Relaxed structures: Im-3m Nb(100) on I41/a CaMoO4(001)

5 cells of Nb(100) on 2 of CaMoO4(001), with [012] along [110]; the film is strained by +0.0% and +0.0% in the plane and +0.1% along its normal. The learned potential PET-MAD placed the film on the substrate, for up to three pairs of terminations. DFT then relaxed up to 6 Å on each side of the interface, with the rest of the substrate held and the rest of the film rigid, and the same atoms of each slab alone.

The interface (Ca14Mo14Nb35O56), relaxed in r2SCAN+rVV10:
119
Lattice="5.2092 5.2092 0 -5.2092 5.2092 0 0 0 44.8" pbc="T T F"
O -0.882 1.164 7.267
O 0.876 4.057 7.265
O -0.882 6.373 7.267
O 0.876 9.266 7.265
Mo -0.004 0.004 8.24
Mo -0.004 5.213 8.24
Ca 2.602 2.605 8.293
Ca 2.602 7.814 8.293
O -1.286 4.317 9.143
O 3.923 4.317 9.143
O -3.926 6.103 9.144
O 1.283 6.103 9.144
O -1.254 1.758 10.079
O 1.255 3.451 10.082
O -1.254 6.967 10.079
O 1.255 8.66 10.082
Mo 0 2.604 11.021
Ca -2.607 5.21 11.017
Ca 2.603 5.21 11.017
Mo 0 7.814 11.021
O 0.802 1.357 11.993
O -0.803 3.852 11.993
O 0.802 6.566 11.993
O -0.803 9.061 11.993
O -3.404 3.867 12.902
O 1.805 3.866 12.902
O -1.805 6.552 12.902
O 3.404 6.552 12.902
Ca 0 0 13.87
Mo -2.605 2.605 13.87
Mo 2.605 2.605 13.87
Ca 0 5.209 13.87
O 1.343 1.805 14.838
O -1.343 3.404 14.838
O 1.343 7.015 14.838
O -1.343 8.613 14.838
O -3.866 4.41 15.729
O 1.343 4.41 15.729
O -1.343 6.008 15.729
O 3.866 6.008 15.729
Ca 0 2.605 16.697
Mo -2.605 5.209 16.697
Mo 2.605 5.209 16.697
Ca 0 7.814 16.697
O -1.805 3.947 17.664
O 3.404 3.947 17.664
O -3.404 6.471 17.664
O 1.805 6.471 17.664
O -0.799 1.262 18.555
O 0.799 3.947 18.555
O -0.799 6.471 18.555
O 0.799 9.156 18.555
Mo 0 0 19.523
Ca -2.605 2.605 19.523
Ca 2.605 2.605 19.523
Mo 0 5.209 19.523
O -1.262 4.41 20.491
O 3.947 4.41 20.491
O -3.947 6.008 20.491
O 1.262 6.008 20.491
O -1.294 1.795 21.32
O 1.346 3.416 21.411
O -1.233 6.95 21.436
O 1.246 8.615 21.434
Mo 0.017 2.572 22.25
Ca 2.633 5.269 22.259
Ca -2.607 5.209 22.434
Mo -0.023 7.821 22.393
O 0.776 1.339 23.243
O -0.717 3.815 23.287
O -0.96 9.045 23.258
O 0.849 6.622 23.466
O 3.33 6.306 24.242
O -3.485 3.933 24.269
O -1.894 6.426 24.445
Ca 5.111 5.154 24.983
Mo 2.34 7.608 25.016
Ca -0.126 5.102 25.09
Mo -2.51 7.399 25.833
O -1.429 3.216 26.146
O 1.689 4 26.164
O 0.848 1.597 26.282
O 1.041 6.888 26.254
O -1.044 8.689 26.317
Nb 0.284 3.28 27.628
Nb 3.111 4.531 27.744
Nb -0.542 7.024 27.652
Nb 2.578 7.729 27.67
Nb -3.529 5.756 27.828
Nb -0.747 1.428 29.432
Nb 2.439 2.552 29.439
Nb -1.589 4.661 29.397
Nb 1.31 5.644 29.495
Nb 0.431 8.868 29.452
Nb 0.343 3.559 31.031
Nb -3.773 5.668 31.041
Nb -0.634 6.742 31.043
Nb 3.468 4.63 31.064
Nb 2.455 7.772 31.069
Nb -0.657 1.513 32.685
Nb 2.469 2.555 32.685
Nb -1.698 4.639 32.685
Nb 1.427 5.681 32.685
Nb 0.385 8.806 32.685
Nb 0.386 3.598 34.348
Nb 3.511 4.64 34.348
Nb -3.782 5.682 34.348
Nb -0.656 6.723 34.348
Nb 2.469 7.765 34.348
Nb -0.66 1.512 36.009
Nb 2.465 2.554 36.009
Nb -1.702 4.637 36.009
Nb 1.424 5.679 36.009
Nb 0.382 8.805 36.009
Nb 0.376 3.594 37.475
Nb 3.501 4.636 37.475
Nb -3.791 5.678 37.475
Nb -0.666 6.72 37.475
Nb 2.46 7.761 37.475

The strained slab of Im-3m Nb(100) alone (Nb35), relaxed in r2SCAN+rVV10:
35
Lattice="5.2092 5.2092 0 -5.2092 5.2092 0 0 0 23.04" pbc="T T F"
Nb 0.385 3.591 6.795
Nb 3.51 4.633 6.795
Nb -3.783 5.674 6.795
Nb -0.657 6.716 6.795
Nb 2.468 7.758 6.795
Nb -0.659 1.508 8.232
Nb 2.467 2.55 8.232
Nb -1.701 4.634 8.232
Nb 1.425 5.676 8.232
Nb 0.383 8.801 8.232
Nb 0.383 3.593 9.865
Nb 3.508 4.635 9.865
Nb -3.784 5.677 9.865
Nb -0.659 6.719 9.865
Nb 2.467 7.76 9.865
Nb -0.657 1.511 11.517
Nb 2.469 2.553 11.517
Nb -1.698 4.637 11.517
Nb 1.427 5.679 11.517
Nb 0.385 8.804 11.517
Nb 0.386 3.596 13.181
Nb 3.511 4.638 13.181
Nb -3.782 5.68 13.181
Nb -0.656 6.721 13.181
Nb 2.469 7.763 13.181
Nb -0.66 1.51 14.842
Nb 2.465 2.552 14.842
Nb -1.702 4.635 14.842
Nb 1.424 5.677 14.842
Nb 0.382 8.803 14.842
Nb 0.376 3.592 16.307
Nb 3.501 4.634 16.307
Nb -3.791 5.676 16.307
Nb -0.666 6.718 16.307
Nb 2.46 7.759 16.307
